Relaxed surfaces of PtAsS2K (P21)

Miller indices refer to the conventional cell with roughly a = 5.9 Å, b = 5.8 Å, c = 7.5 Å, beta = 96.5°. A slab's termination, or an adsorbate's site, needn't be the most stable one. Unless it was free, the lattice is the bulk crystal's, which may come from another functional.

A (001) slab (4 As, 4 K, 4 Pt and 8 S atoms), relaxed in r2SCAN+rVV10:
20
Lattice="5.8503 0 0 0 5.9301 0 0 0 29.6551" pbc="T T F"
K 0.475 3.263 8.49
S 3.349 2.008 8.644
As 3.597 2.246 10.784
S 5.078 5.18 10.819
Pt 5.803 1.437 11.32
Pt 2.866 4.481 11.338
S 2.16 0.739 11.847
As 0.669 3.676 11.887
S 0.307 3.936 13.999
K 0.312 0.978 14.836
K 3.237 4.107 14.819
S 3.232 1.149 15.656
As 3.594 1.409 17.768
S 5.085 4.346 17.808
Pt 5.791 0.604 18.317
Pt 2.878 3.648 18.335
S 2.153 5.835 18.836
As 0.672 2.839 18.871
S 0.424 3.077 21.011
K 3.4 1.822 21.165

A (001) slab (4 As, 4 K, 4 Pt and 8 S atoms), relaxed in r2SCAN+rVV10:
20
Lattice="5.8503 0 0 0 5.9301 0 0 0 29.5816" pbc="T T F"
K 1.9 5.293 8.525
S 3.338 2.215 8.614
As 3.792 2.338 10.723
S 5.284 5.258 10.756
Pt 0.15 1.506 11.242
Pt 3.087 4.564 11.347
S 2.358 0.83 11.819
As 0.87 3.739 11.812
S 0.463 3.992 13.922
K 0.464 1.03 14.732
K 3.39 4.055 14.849
S 3.388 1.093 15.66
As 3.795 1.346 17.77
S 5.283 4.255 17.763
Pt 0.162 0.521 18.235
Pt 3.075 3.579 18.339
S 2.359 5.757 18.826
As 0.867 2.747 18.858
S 0.413 2.87 20.967
K 4.825 5.722 21.057

A (10-2) slab (8 As, 8 K, 8 Pt and 16 S atoms), relaxed in r2SCAN+rVV10:
40
Lattice="5.8503 0 0 0 13.0669 0 0 0 28.391" pbc="T T F"
As 0.78 4.9 8.139
K 3.5 12.369 8.432
S 2.274 6.475 8.735
Pt 2.891 4.222 9.037
S 0.53 11.459 9.21
S 2.284 2.082 9.426
S 5.184 4.098 9.843
K 0.344 8.533 10.207
Pt 0.058 1.885 10.338
As 0.778 12.76 10.964
As 3.685 1.463 11.169
Pt 2.981 12.314 11.831
K 3.2 5.799 11.877
S 0.285 6.477 12.507
S 2.243 10.183 12.512
S 5.181 12.021 12.633
S 3.208 2.797 12.801
K 0.287 3.489 13.334
Pt 0.045 9.939 13.396
As 0.751 7.782 14.178
As 3.676 9.493 14.213
Pt 2.97 7.336 14.995
K 3.212 0.719 15.058
S 0.283 1.411 15.59
S 2.256 5.254 15.758
S 5.168 7.092 15.879
S 3.21 10.797 15.884
K 0.275 11.475 16.514
Pt 0.056 4.961 16.56
As 0.76 2.745 17.222
As 3.703 4.515 17.427
Pt 2.983 2.323 18.053
K 3.27 8.742 18.184
S 2.259 0.11 18.548
S 5.209 2.126 18.965
S 3.455 5.816 19.181
Pt 5.816 13.053 19.354
S 5.199 10.8 19.656
K 0.574 4.906 19.959
As 3.705 12.375 20.252

A (001) slab (6 As, 6 K, 6 Pt and 12 S atoms), relaxed in r2SCAN+rVV10 with the first 14 atoms held:
30
Lattice="5.8503 0 0 0 5.9301 0 0 0 36.6108" pbc="T T F"
S 0.288 3.973 13.898
K 0.292 1.012 14.772
K 3.218 4.073 14.809
S 3.213 1.112 15.683
S 5.141 4.344 17.704
As 3.648 1.402 17.805
Pt 0.02 0.578 18.28
Pt 2.945 3.662 18.331
As 0.723 2.838 18.806
S 2.215 5.826 18.907
S 0.288 3.128 20.927
K 0.292 0.167 21.802
K 3.218 3.229 21.838
S 3.213 0.267 22.713
K 1.724 5.272 8.504
S 3.166 2.189 8.6
As 3.621 2.315 10.709
S 5.112 5.237 10.735
Pt 5.829 1.482 11.228
Pt 2.916 4.542 11.327
S 2.187 0.807 11.806
As 0.699 3.716 11.789
As 3.624 0.524 24.821
S 5.112 3.433 24.804
Pt 5.841 5.628 25.284
Pt 2.904 2.758 25.383
As 0.696 1.925 25.902
S 2.187 4.934 25.876
S 0.241 2.051 28.011
K 4.649 4.898 28.106
